Relaxed structures from a DFT study of the reaction Si3H8(g) + H* → SiH3* + Si2H6(g) (exchange with a surface group; the molecule's Si atom gives one of its own H atoms to the leaving group, and takes the surface's) at a surface Si atom that is rebonded to a step on H-covered Si(001)-2×1 with rebonded SB steps

They can include metastable forms and reference structures, such as a clean host or a free molecule. Learned potentials proposed many of the starting structures, and made any amorphous part.

A slab (H100Si207), relaxed in r2SCAN+rVV10 with the first 128 atoms held:
307
Lattice="15.3748 0 0 0 30.7495 0 0 0 27.5" pbc="T T F"
H 1.922 0.789 6
H 5.766 0.789 6
H 9.609 0.789 6
H 13.453 0.789 6
H 1.922 3.055 6
H 5.766 3.055 6
H 9.609 3.055 6
H 13.453 3.055 6
H 1.922 4.633 6
H 5.766 4.633 6
H 9.609 4.633 6
H 13.453 4.633 6
H 1.922 6.899 6
H 5.766 6.899 6
H 9.609 6.899 6
H 13.453 6.899 6
H 1.922 8.476 6
H 5.766 8.476 6
H 9.609 8.476 6
H 13.453 8.476 6
H 1.922 10.742 6
H 5.766 10.742 6
H 9.609 10.742 6
H 13.453 10.742 6
H 1.922 12.32 6
H 5.766 12.32 6
H 9.609 12.32 6
H 13.453 12.32 6
H 1.922 14.586 6
H 5.766 14.586 6
H 9.609 14.586 6
H 13.453 14.586 6
H 1.922 16.164 6
H 5.766 16.164 6
H 9.609 16.164 6
H 13.453 16.164 6
H 1.922 18.43 6
H 5.766 18.43 6
H 9.609 18.43 6
H 13.453 18.43 6
H 1.922 20.007 6
H 5.766 20.007 6
H 9.609 20.007 6
H 13.453 20.007 6
H 1.922 22.273 6
H 5.766 22.273 6
H 9.609 22.273 6
H 13.453 22.273 6
H 1.922 23.851 6
H 5.766 23.851 6
H 9.609 23.851 6
H 13.453 23.851 6
H 1.922 26.117 6
H 5.766 26.117 6
H 9.609 26.117 6
H 13.453 26.117 6
H 1.922 27.695 6
H 5.766 27.695 6
H 9.609 27.695 6
H 13.453 27.695 6
H 1.922 29.961 6
H 5.766 29.961 6
H 9.609 29.961 6
H 13.453 29.961 6
Si 1.922 1.922 6.968
Si 5.766 1.922 6.968
Si 9.609 1.922 6.968
Si 13.453 1.922 6.968
Si 1.922 5.766 6.968
Si 5.766 5.766 6.968
Si 9.609 5.766 6.968
Si 13.453 5.766 6.968
Si 1.922 9.609 6.968
Si 5.766 9.609 6.968
Si 9.609 9.609 6.968
Si 13.453 9.609 6.968
Si 1.922 13.453 6.968
Si 5.766 13.453 6.968
Si 9.609 13.453 6.968
Si 13.453 13.453 6.968
Si 1.922 17.297 6.968
Si 5.766 17.297 6.968
Si 9.609 17.297 6.968
Si 13.453 17.297 6.968
Si 1.922 21.14 6.968
Si 5.766 21.14 6.968
Si 9.609 21.14 6.968
Si 13.453 21.14 6.968
Si 1.922 24.984 6.968
Si 5.766 24.984 6.968
Si 9.609 24.984 6.968
Si 13.453 24.984 6.968
Si 1.922 28.828 6.968
Si 5.766 28.828 6.968
Si 9.609 28.828 6.968
Si 13.453 28.828 6.968
Si 0 1.922 8.327
Si 3.844 1.922 8.327
Si 7.687 1.922 8.327
Si 11.531 1.922 8.327
Si 0 5.766 8.327
Si 3.844 5.766 8.327
Si 7.687 5.766 8.327
Si 11.531 5.766 8.327
Si 0 9.609 8.327
Si 3.844 9.609 8.327
Si 7.687 9.609 8.327
Si 11.531 9.609 8.327
Si 0 13.453 8.327
Si 3.844 13.453 8.327
Si 7.687 13.453 8.327
Si 11.531 13.453 8.327
Si 0 17.297 8.327
Si 3.844 17.297 8.327
Si 7.687 17.297 8.327
Si 11.531 17.297 8.327
Si 0 21.14 8.327
Si 3.844 21.14 8.327
Si 7.687 21.14 8.327
Si 11.531 21.14 8.327
Si 0 24.984 8.327
Si 3.844 24.984 8.327
Si 7.687 24.984 8.327
Si 11.531 24.984 8.327
Si 0 28.828 8.327
Si 3.844 28.828 8.327
Si 7.687 28.828 8.327
Si 11.531 28.828 8.327
Si 0.001 3.843 9.629
Si 3.842 3.843 9.629
Si 7.688 3.844 9.631
Si 11.53 3.844 9.63
Si 3.863 11.526 9.615
Si 7.668 11.526 9.616
Si 11.551 11.526 9.616
Si 15.355 11.526 9.616
Si 3.863 26.91 9.616
Si 7.668 26.911 9.615
Si 11.551 26.911 9.615
Si 15.355 26.911 9.615
Si 3.868 15.381 9.668
Si 7.663 15.381 9.668
Si 11.557 15.381 9.668
Si 15.35 15.38 9.669
Si 3.877 19.218 9.711
Si 7.654 19.219 9.711
Si 11.564 19.219 9.711
Si 15.342 19.218 9.711
Si 3.869 23.057 9.669
Si 7.662 23.057 9.669
Si 11.556 23.057 9.669
Si 15.35 23.056 9.669
Si -0.001 7.718 9.795
Si 3.847 7.718 9.796
Si 7.686 7.718 9.796
Si 11.531 7.718 9.796
Si 3.844 30.718 9.793
Si 7.686 30.719 9.794
Si 11.534 30.718 9.793
Si 15.373 30.719 9.795
Si 1.922 3.844 10.945
Si 5.763 3.842 10.943
Si 9.61 3.844 10.947
Si 13.453 3.842 10.943
Si 1.922 11.497 10.87
Si 9.61 11.497 10.87
Si 1.922 26.94 10.869
Si 9.609 26.939 10.869
Si 5.765 11.58 10.957
Si 13.453 11.58 10.958
Si 1.922 15.381 10.953
Si 9.611 15.384 10.95
Si 1.922 19.218 11.006
Si 9.609 19.219 11.005
Si 1.922 23.056 10.953
Si 9.609 23.056 10.953
Si 5.766 26.856 10.957
Si 13.453 26.857 10.958
Si 5.764 15.431 11.071
Si 13.453 15.428 11.073
Si 5.765 23.009 11.073
Si 13.453 23.009 11.073
Si 1.923 7.758 11.235
Si 5.767 7.779 11.248
Si 9.607 7.759 11.239
Si 13.453 7.779 11.244
Si 5.765 19.219 11.174
Si 13.453 19.219 11.174
Si 1.921 30.679 11.234
Si 5.764 30.655 11.242
Si 9.611 30.676 11.232
Si 13.453 30.659 11.245
Si 1.922 13.394 12.161
Si 9.612 13.397 12.157
Si 1.922 25.043 12.161
Si 9.609 25.043 12.161
Si 5.763 13.474 12.334
Si 13.453 13.471 12.338
Si 1.922 17.269 12.304
Si 9.61 17.271 12.303
Si 1.922 21.168 12.304
Si 9.609 21.168 12.304
Si 5.766 24.966 12.338
Si 13.453 24.966 12.338
Si 1.922 2.009 12.429
Si 5.761 1.998 12.421
Si 9.614 2.005 12.426
Si 13.453 2.003 12.427
Si 1.922 5.677 12.43
Si 5.761 5.683 12.425
Si 9.61 5.679 12.436
Si 13.455 5.684 12.421
Si 1.923 9.849 12.527
Si 9.61 9.851 12.53
Si 1.922 28.588 12.525
Si 9.61 28.587 12.525
Si 5.766 9.882 12.562
Si 13.453 9.88 12.56
Si 5.765 17.274 12.555
Si 13.453 17.273 12.556
Si 5.766 21.165 12.556
Si 13.453 21.165 12.556
Si 5.765 28.557 12.559
Si 13.453 28.557 12.559
Si -0.002 2.638 13.642
Si 3.845 2.636 13.642
Si 7.685 2.618 13.633
Si 11.533 2.637 13.644
Si 3.844 5.047 13.645
Si 7.68 5.022 13.622
Si 11.538 5.047 13.639
Si 15.372 5.049 13.641
Si 0.063 13.134 13.567
Si 3.782 13.134 13.567
Si 7.75 13.146 13.558
Si 11.469 13.135 13.567
Si 0.063 25.303 13.567
Si 3.781 25.303 13.567
Si 7.75 25.304 13.567
Si 11.469 25.303 13.567
Si 0.024 10.635 13.737
Si 3.822 10.635 13.74
Si 11.508 10.637 13.74
Si 7.711 10.656 13.726
Si 0.024 27.802 13.736
Si 3.82 27.802 13.736
Si 7.711 27.802 13.736
Si 11.508 27.802 13.736
Si 0.116 17.181 13.804
Si 3.728 17.181 13.804
Si 7.803 17.183 13.803
Si 11.416 17.182 13.803
Si 0.116 21.256 13.804
Si 3.728 21.256 13.804
Si 7.803 21.257 13.803
Si 11.416 21.257 13.803
H 9.478 7.731 14.919
H 6.078 7.818 14.946
Si 0.712 15.068 14.9
Si 3.133 15.068 14.9
Si 8.399 15.072 14.899
Si 10.82 15.069 14.9
Si 0.712 23.37 14.9
Si 3.132 23.37 14.9
Si 8.399 23.37 14.9
Si 10.819 23.37 14.9
H -0.001 2.112 15.04
H 3.846 2.108 15.039
H 7.685 2.104 15.035
H 11.532 2.112 15.042
H 7.663 5.512 15.033
H 3.843 5.572 15.043
H 11.56 5.581 15.033
H 15.37 5.577 15.038
Si 0.715 19.219 14.98
Si 3.129 19.218 14.98
Si 8.402 19.22 14.98
Si 10.817 19.219 14.98
H 0.039 10.144 15.147
H 3.806 10.143 15.149
H 11.496 10.147 15.149
H 7.728 10.191 15.146
H 0.039 28.293 15.146
H 3.804 28.294 15.145
H 7.727 28.294 15.145
H 11.492 28.293 15.146
Si 8.971 7.726 16.322
Si 6.62 7.767 16.332
H 0.227 15.068 16.313
H 3.618 15.068 16.313
H 7.912 15.068 16.311
H 11.304 15.069 16.313
H 0.226 23.369 16.313
H 3.617 23.369 16.313
H 7.914 23.37 16.313
H 11.305 23.37 16.313
H 0.221 19.219 16.39
H 3.623 19.218 16.39
H 7.908 19.219 16.389
H 11.311 19.219 16.39
H 9.48 4.601 16.768
H 6.08 6.549 16.99
H 9.487 8.957 16.983
H 6.126 8.959 17.07
Si 9.791 5.865 17.483
H 11.261 5.953 17.677
H 9.144 5.819 18.821

A slab (H100Si207), relaxed in r2SCAN+rVV10 with the first 128 atoms held:
307
Lattice="15.3748 0 0 0 30.7495 0 0 0 27.5" pbc="T T F"
H 1.922 0.789 6
H 5.766 0.789 6
H 9.609 0.789 6
H 13.453 0.789 6
H 1.922 3.055 6
H 5.766 3.055 6
H 9.609 3.055 6
H 13.453 3.055 6
H 1.922 4.633 6
H 5.766 4.633 6
H 9.609 4.633 6
H 13.453 4.633 6
H 1.922 6.899 6
H 5.766 6.899 6
H 9.609 6.899 6
H 13.453 6.899 6
H 1.922 8.476 6
H 5.766 8.476 6
H 9.609 8.476 6
H 13.453 8.476 6
H 1.922 10.742 6
H 5.766 10.742 6
H 9.609 10.742 6
H 13.453 10.742 6
H 1.922 12.32 6
H 5.766 12.32 6
H 9.609 12.32 6
H 13.453 12.32 6
H 1.922 14.586 6
H 5.766 14.586 6
H 9.609 14.586 6
H 13.453 14.586 6
H 1.922 16.164 6
H 5.766 16.164 6
H 9.609 16.164 6
H 13.453 16.164 6
H 1.922 18.43 6
H 5.766 18.43 6
H 9.609 18.43 6
H 13.453 18.43 6
H 1.922 20.007 6
H 5.766 20.007 6
H 9.609 20.007 6
H 13.453 20.007 6
H 1.922 22.273 6
H 5.766 22.273 6
H 9.609 22.273 6
H 13.453 22.273 6
H 1.922 23.851 6
H 5.766 23.851 6
H 9.609 23.851 6
H 13.453 23.851 6
H 1.922 26.117 6
H 5.766 26.117 6
H 9.609 26.117 6
H 13.453 26.117 6
H 1.922 27.695 6
H 5.766 27.695 6
H 9.609 27.695 6
H 13.453 27.695 6
H 1.922 29.961 6
H 5.766 29.961 6
H 9.609 29.961 6
H 13.453 29.961 6
Si 1.922 1.922 6.968
Si 5.766 1.922 6.968
Si 9.609 1.922 6.968
Si 13.453 1.922 6.968
Si 1.922 5.766 6.968
Si 5.766 5.766 6.968
Si 9.609 5.766 6.968
Si 13.453 5.766 6.968
Si 1.922 9.609 6.968
Si 5.766 9.609 6.968
Si 9.609 9.609 6.968
Si 13.453 9.609 6.968
Si 1.922 13.453 6.968
Si 5.766 13.453 6.968
Si 9.609 13.453 6.968
Si 13.453 13.453 6.968
Si 1.922 17.297 6.968
Si 5.766 17.297 6.968
Si 9.609 17.297 6.968
Si 13.453 17.297 6.968
Si 1.922 21.14 6.968
Si 5.766 21.14 6.968
Si 9.609 21.14 6.968
Si 13.453 21.14 6.968
Si 1.922 24.984 6.968
Si 5.766 24.984 6.968
Si 9.609 24.984 6.968
Si 13.453 24.984 6.968
Si 1.922 28.828 6.968
Si 5.766 28.828 6.968
Si 9.609 28.828 6.968
Si 13.453 28.828 6.968
Si 0 1.922 8.327
Si 3.844 1.922 8.327
Si 7.687 1.922 8.327
Si 11.531 1.922 8.327
Si 0 5.766 8.327
Si 3.844 5.766 8.327
Si 7.687 5.766 8.327
Si 11.531 5.766 8.327
Si 0 9.609 8.327
Si 3.844 9.609 8.327
Si 7.687 9.609 8.327
Si 11.531 9.609 8.327
Si 0 13.453 8.327
Si 3.844 13.453 8.327
Si 7.687 13.453 8.327
Si 11.531 13.453 8.327
Si 0 17.297 8.327
Si 3.844 17.297 8.327
Si 7.687 17.297 8.327
Si 11.531 17.297 8.327
Si 0 21.14 8.327
Si 3.844 21.14 8.327
Si 7.687 21.14 8.327
Si 11.531 21.14 8.327
Si 0 24.984 8.327
Si 3.844 24.984 8.327
Si 7.687 24.984 8.327
Si 11.531 24.984 8.327
Si 0 28.828 8.327
Si 3.844 28.828 8.327
Si 7.687 28.828 8.327
Si 11.531 28.828 8.327
Si 0 3.843 9.627
Si 3.844 3.844 9.63
Si 7.687 3.845 9.632
Si 11.53 3.844 9.63
Si 3.862 11.527 9.615
Si 7.668 11.526 9.615
Si 11.551 11.526 9.615
Si 15.355 11.526 9.616
Si 3.863 26.91 9.615
Si 7.668 26.911 9.615
Si 11.551 26.91 9.615
Si 15.355 26.91 9.615
Si 3.868 15.381 9.668
Si 7.662 15.381 9.668
Si 11.556 15.381 9.668
Si 15.35 15.381 9.668
Si 3.876 19.218 9.711
Si 7.654 19.218 9.71
Si 11.564 19.218 9.711
Si 15.342 19.218 9.711
Si 3.869 23.056 9.669
Si 7.662 23.057 9.669
Si 11.556 23.056 9.669
Si 15.35 23.056 9.669
Si 3.847 7.718 9.795
Si 7.685 7.717 9.797
Si 11.532 7.718 9.795
Si 15.373 7.719 9.794
Si 3.845 30.719 9.794
Si 7.685 30.719 9.794
Si 11.533 30.719 9.794
Si 15.373 30.719 9.794
Si 1.921 3.841 10.941
Si 5.765 3.847 10.948
Si 9.609 3.847 10.948
Si 13.454 3.841 10.941
Si 1.922 11.496 10.869
Si 9.61 11.497 10.868
Si 1.922 26.939 10.869
Si 9.609 26.94 10.869
Si 5.765 11.58 10.956
Si 13.453 11.58 10.958
Si 1.922 15.381 10.952
Si 9.609 15.383 10.951
Si 1.922 19.218 11.006
Si 9.609 19.219 11.006
Si 1.922 23.056 10.953
Si 9.609 23.056 10.953
Si 5.766 26.857 10.957
Si 13.453 26.857 10.957
Si 5.765 15.43 11.072
Si 13.453 15.428 11.072
Si 5.765 23.009 11.073
Si 13.453 23.009 11.073
Si 1.922 7.758 11.234
Si 5.765 7.777 11.249
Si 9.609 7.757 11.238
Si 13.453 7.779 11.245
Si 5.765 19.219 11.174
Si 13.453 19.218 11.174
Si 1.921 30.678 11.233
Si 5.765 30.658 11.244
Si 9.609 30.678 11.233
Si 13.453 30.658 11.244
Si 1.921 13.394 12.16
Si 9.61 13.395 12.157
Si 1.922 25.043 12.16
Si 9.609 25.043 12.161
Si 5.765 13.472 12.335
Si 13.454 13.471 12.338
Si 1.922 17.269 12.304
Si 9.609 17.27 12.304
Si 1.922 21.168 12.304
Si 9.609 21.168 12.303
Si 5.765 24.967 12.338
Si 13.453 24.966 12.338
Si 1.92 2.008 12.426
Si 5.764 2.001 12.425
Si 9.61 2.008 12.427
Si 13.454 2.002 12.424
Si 1.919 5.676 12.422
Si 5.763 5.686 12.437
Si 9.612 5.679 12.439
Si 13.456 5.682 12.42
Si 1.922 9.848 12.527
Si 9.611 9.848 12.525
Si 1.922 28.587 12.525
Si 9.609 28.588 12.524
Si 5.763 9.88 12.558
Si 13.452 9.88 12.561
Si 5.765 17.273 12.556
Si 13.453 17.272 12.556
Si 5.766 21.165 12.556
Si 13.453 21.164 12.556
Si 5.766 28.557 12.558
Si 13.453 28.557 12.559
Si 3.843 2.634 13.64
Si 7.686 2.631 13.64
Si 11.535 2.634 13.64
Si 15.373 2.637 13.64
Si 3.836 5.044 13.639
Si 7.686 5.04 13.642
Si 11.542 5.044 13.639
Si 15.373 5.048 13.639
Si 0.063 13.134 13.567
Si 3.781 13.136 13.565
Si 7.75 13.137 13.562
Si 11.468 13.136 13.564
Si 0.063 25.303 13.566
Si 3.781 25.303 13.566
Si 7.75 25.304 13.567
Si 11.469 25.303 13.567
Si 0.024 10.635 13.738
Si 3.821 10.639 13.736
Si 7.711 10.641 13.723
Si 11.506 10.64 13.736
Si 0.024 27.802 13.736
Si 3.82 27.802 13.735
Si 7.711 27.802 13.735
Si 11.507 27.802 13.736
Si 0.116 17.181 13.804
Si 3.728 17.181 13.804
Si 7.803 17.181 13.804
Si 11.415 17.181 13.804
Si 0.116 21.256 13.804
Si 3.727 21.256 13.804
Si 7.803 21.257 13.803
Si 11.415 21.256 13.803
Si 0.712 15.067 14.901
Si 3.133 15.067 14.9
Si 8.399 15.067 14.899
Si 10.819 15.067 14.9
Si 0.712 23.37 14.9
Si 3.132 23.37 14.9
Si 8.399 23.37 14.9
Si 10.82 23.37 14.9
H -0.001 2.111 15.037
H 3.841 2.109 15.038
H 7.687 2.107 15.039
H 11.535 2.109 15.038
H 7.686 5.547 15.046
H -0.001 5.576 15.036
H 3.807 5.563 15.038
H 11.569 5.564 15.038
Si 0.715 19.219 14.98
Si 3.129 19.219 14.98
Si 8.402 19.219 14.98
Si 10.817 19.219 14.981
H 5.836 7.795 15.059
H 9.547 7.784 15.067
H 0.04 10.144 15.147
H 3.807 10.154 15.147
H 7.726 10.155 15.134
H 11.49 10.156 15.148
H 0.04 28.293 15.146
H 3.804 28.293 15.145
H 7.727 28.293 15.145
H 11.491 28.293 15.145
H 0.227 15.067 16.313
H 3.619 15.066 16.313
H 7.912 15.065 16.312
H 11.305 15.066 16.313
H 0.226 23.37 16.313
H 3.618 23.37 16.313
H 7.914 23.37 16.313
H 11.305 23.369 16.313
H 0.22 19.219 16.39
H 3.624 19.219 16.39
H 7.908 19.218 16.39
H 11.311 19.218 16.39
Si 5.773 7.588 16.533
Si 9.604 7.577 16.541
H 5.695 6.129 16.799
H 9.674 6.118 16.809
H 4.535 8.23 17.045
H 10.842 8.215 17.059
Si 7.688 8.429 17.58
H 7.692 9.916 17.584
H 7.683 7.972 18.998

A slab (H100Si207), relaxed in r2SCAN+rVV10 with the first 128 atoms held:
307
Lattice="15.3748 0 0 0 30.7495 0 0 0 27.5" pbc="T T F"
H 1.922 0.789 6
H 5.766 0.789 6
H 9.609 0.789 6
H 13.453 0.789 6
H 1.922 3.055 6
H 5.766 3.055 6
H 9.609 3.055 6
H 13.453 3.055 6
H 1.922 4.633 6
H 5.766 4.633 6
H 9.609 4.633 6
H 13.453 4.633 6
H 1.922 6.899 6
H 5.766 6.899 6
H 9.609 6.899 6
H 13.453 6.899 6
H 1.922 8.476 6
H 5.766 8.476 6
H 9.609 8.476 6
H 13.453 8.476 6
H 1.922 10.742 6
H 5.766 10.742 6
H 9.609 10.742 6
H 13.453 10.742 6
H 1.922 12.32 6
H 5.766 12.32 6
H 9.609 12.32 6
H 13.453 12.32 6
H 1.922 14.586 6
H 5.766 14.586 6
H 9.609 14.586 6
H 13.453 14.586 6
H 1.922 16.164 6
H 5.766 16.164 6
H 9.609 16.164 6
H 13.453 16.164 6
H 1.922 18.43 6
H 5.766 18.43 6
H 9.609 18.43 6
H 13.453 18.43 6
H 1.922 20.007 6
H 5.766 20.007 6
H 9.609 20.007 6
H 13.453 20.007 6
H 1.922 22.273 6
H 5.766 22.273 6
H 9.609 22.273 6
H 13.453 22.273 6
H 1.922 23.851 6
H 5.766 23.851 6
H 9.609 23.851 6
H 13.453 23.851 6
H 1.922 26.117 6
H 5.766 26.117 6
H 9.609 26.117 6
H 13.453 26.117 6
H 1.922 27.695 6
H 5.766 27.695 6
H 9.609 27.695 6
H 13.453 27.695 6
H 1.922 29.961 6
H 5.766 29.961 6
H 9.609 29.961 6
H 13.453 29.961 6
Si 1.922 1.922 6.968
Si 5.766 1.922 6.968
Si 9.609 1.922 6.968
Si 13.453 1.922 6.968
Si 1.922 5.766 6.968
Si 5.766 5.766 6.968
Si 9.609 5.766 6.968
Si 13.453 5.766 6.968
Si 1.922 9.609 6.968
Si 5.766 9.609 6.968
Si 9.609 9.609 6.968
Si 13.453 9.609 6.968
Si 1.922 13.453 6.968
Si 5.766 13.453 6.968
Si 9.609 13.453 6.968
Si 13.453 13.453 6.968
Si 1.922 17.297 6.968
Si 5.766 17.297 6.968
Si 9.609 17.297 6.968
Si 13.453 17.297 6.968
Si 1.922 21.14 6.968
Si 5.766 21.14 6.968
Si 9.609 21.14 6.968
Si 13.453 21.14 6.968
Si 1.922 24.984 6.968
Si 5.766 24.984 6.968
Si 9.609 24.984 6.968
Si 13.453 24.984 6.968
Si 1.922 28.828 6.968
Si 5.766 28.828 6.968
Si 9.609 28.828 6.968
Si 13.453 28.828 6.968
Si 0 1.922 8.327
Si 3.844 1.922 8.327
Si 7.687 1.922 8.327
Si 11.531 1.922 8.327
Si 0 5.766 8.327
Si 3.844 5.766 8.327
Si 7.687 5.766 8.327
Si 11.531 5.766 8.327
Si 0 9.609 8.327
Si 3.844 9.609 8.327
Si 7.687 9.609 8.327
Si 11.531 9.609 8.327
Si 0 13.453 8.327
Si 3.844 13.453 8.327
Si 7.687 13.453 8.327
Si 11.531 13.453 8.327
Si 0 17.297 8.327
Si 3.844 17.297 8.327
Si 7.687 17.297 8.327
Si 11.531 17.297 8.327
Si 0 21.14 8.327
Si 3.844 21.14 8.327
Si 7.687 21.14 8.327
Si 11.531 21.14 8.327
Si 0 24.984 8.327
Si 3.844 24.984 8.327
Si 7.687 24.984 8.327
Si 11.531 24.984 8.327
Si 0 28.828 8.327
Si 3.844 28.828 8.327
Si 7.687 28.828 8.327
Si 11.531 28.828 8.327
Si 0 3.844 9.63
Si 3.844 3.844 9.63
Si 7.688 3.844 9.63
Si 11.531 3.844 9.63
Si 3.864 11.526 9.616
Si 7.667 11.526 9.616
Si 11.55 11.526 9.615
Si 15.355 11.526 9.615
Si 3.863 26.91 9.616
Si 7.668 26.911 9.615
Si 11.551 26.911 9.616
Si 15.355 26.911 9.615
Si 3.869 15.38 9.669
Si 7.662 15.38 9.669
Si 11.556 15.381 9.668
Si 15.35 15.381 9.668
Si 3.877 19.218 9.711
Si 7.654 19.218 9.711
Si 11.564 19.219 9.71
Si 15.342 19.218 9.71
Si 3.869 23.056 9.669
Si 7.662 23.056 9.669
Si 11.556 23.056 9.669
Si 15.35 23.056 9.669
Si 3.846 7.718 9.795
Si 7.685 7.718 9.795
Si 11.533 7.718 9.794
Si 15.373 7.718 9.794
Si 3.846 30.719 9.795
Si 7.686 30.719 9.794
Si 11.533 30.719 9.794
Si 15.373 30.719 9.795
Si 1.922 3.844 10.944
Si 5.766 3.844 10.944
Si 9.609 3.844 10.944
Si 13.453 3.844 10.944
Si 1.921 11.496 10.868
Si 9.609 11.496 10.869
Si 1.922 26.94 10.869
Si 9.609 26.94 10.869
Si 5.765 11.581 10.959
Si 13.452 11.579 10.956
Si 1.921 15.382 10.952
Si 9.61 15.382 10.952
Si 1.922 19.218 11.006
Si 9.61 19.219 11.005
Si 1.922 23.056 10.953
Si 9.609 23.056 10.953
Si 5.766 26.857 10.958
Si 13.453 26.857 10.958
Si 5.766 15.427 11.074
Si 13.453 15.428 11.072
Si 5.765 23.009 11.073
Si 13.453 23.009 11.073
Si 1.922 7.758 11.234
Si 5.765 7.779 11.246
Si 9.609 7.758 11.234
Si 13.453 7.777 11.245
Si 5.765 19.218 11.175
Si 13.453 19.219 11.173
Si 1.922 30.679 11.234
Si 5.766 30.659 11.245
Si 9.609 30.68 11.234
Si 13.453 30.659 11.245
Si 1.92 13.394 12.157
Si 9.611 13.395 12.158
Si 1.922 25.043 12.161
Si 9.609 25.043 12.161
Si 5.765 13.471 12.342
Si 13.453 13.469 12.335
Si 1.923 17.269 12.305
Si 9.61 17.27 12.303
Si 1.922 21.167 12.304
Si 9.609 21.168 12.304
Si 5.765 24.966 12.338
Si 13.453 24.967 12.338
Si 1.922 2.01 12.428
Si 5.766 2.004 12.426
Si 9.609 2.01 12.429
Si 13.453 2.003 12.426
Si 1.922 5.678 12.428
Si 5.765 5.684 12.426
Si 9.609 5.678 12.428
Si 13.453 5.684 12.426
Si 1.922 9.848 12.526
Si 9.608 9.848 12.527
Si 1.922 28.588 12.525
Si 9.609 28.588 12.525
Si 5.765 9.881 12.562
Si 13.452 9.879 12.559
Si 5.765 17.272 12.557
Si 13.453 17.274 12.553
Si 5.765 21.164 12.557
Si 13.453 21.165 12.556
Si 5.765 28.558 12.559
Si 13.453 28.558 12.559
Si -0.001 2.638 13.641
Si 3.845 2.638 13.641
Si 7.686 2.638 13.642
Si 11.533 2.638 13.641
Si 3.845 5.049 13.641
Si 7.686 5.049 13.642
Si 11.532 5.049 13.641
Si 15.373 5.049 13.641
Si 0.061 13.133 13.563
Si 3.776 13.133 13.564
Si 7.754 13.134 13.566
Si 11.47 13.133 13.564
Si 0.063 25.303 13.567
Si 3.781 25.303 13.567
Si 7.75 25.304 13.567
Si 11.469 25.304 13.567
Si 0.023 10.635 13.735
Si 3.818 10.637 13.738
Si 7.712 10.638 13.738
Si 11.507 10.635 13.736
Si 0.024 27.802 13.736
Si 3.82 27.802 13.736
Si 7.711 27.802 13.736
Si 11.507 27.802 13.736
Si 0.114 17.181 13.802
Si 3.728 17.179 13.807
Si 7.804 17.183 13.803
Si 11.418 17.182 13.802
Si 0.116 21.256 13.804
Si 3.728 21.255 13.805
Si 7.803 21.257 13.804
Si 11.416 21.257 13.804
Si 0.706 15.067 14.896
Si 3.124 15.063 14.894
Si 8.409 15.07 14.89
Si 10.827 15.068 14.896
Si 0.712 23.37 14.9
Si 3.132 23.369 14.9
Si 8.399 23.37 14.9
Si 10.819 23.37 14.9
H -0.001 2.112 15.039
H 3.845 2.112 15.039
H 7.686 2.112 15.039
H 11.532 2.112 15.039
H -0.001 5.575 15.039
H 3.844 5.576 15.039
H 7.686 5.576 15.039
H 11.532 5.575 15.039
Si 0.714 19.218 14.981
Si 3.129 19.218 14.982
Si 8.403 19.219 14.981
Si 10.818 19.219 14.98
H 0.039 10.145 15.145
H 11.492 10.145 15.146
H 3.803 10.151 15.15
H 7.724 10.151 15.15
H 0.039 28.293 15.146
H 3.804 28.294 15.146
H 7.727 28.294 15.146
H 11.492 28.293 15.146
H 5.641 12.715 15.897
H 0.224 15.066 16.31
H 3.597 15.053 16.311
H 7.937 15.073 16.309
H 11.305 15.068 16.311
H 0.226 23.369 16.313
H 3.617 23.369 16.313
H 7.914 23.37 16.313
H 11.305 23.369 16.313
H 0.219 19.218 16.39
H 3.622 19.217 16.393
H 7.909 19.218 16.391
H 11.312 19.218 16.39
H 7.653 12.425 17.189
Si 6.185 12.639 17.282
H 5.821 15.79 17.685
H 5.582 11.458 17.953
Si 5.704 14.566 18.521
H 4.307 14.483 19.027
H 8.572 14.937 19.796
Si 7.2 14.7 20.313
H 7.198 13.42 21.067
H 6.841 15.8 21.244
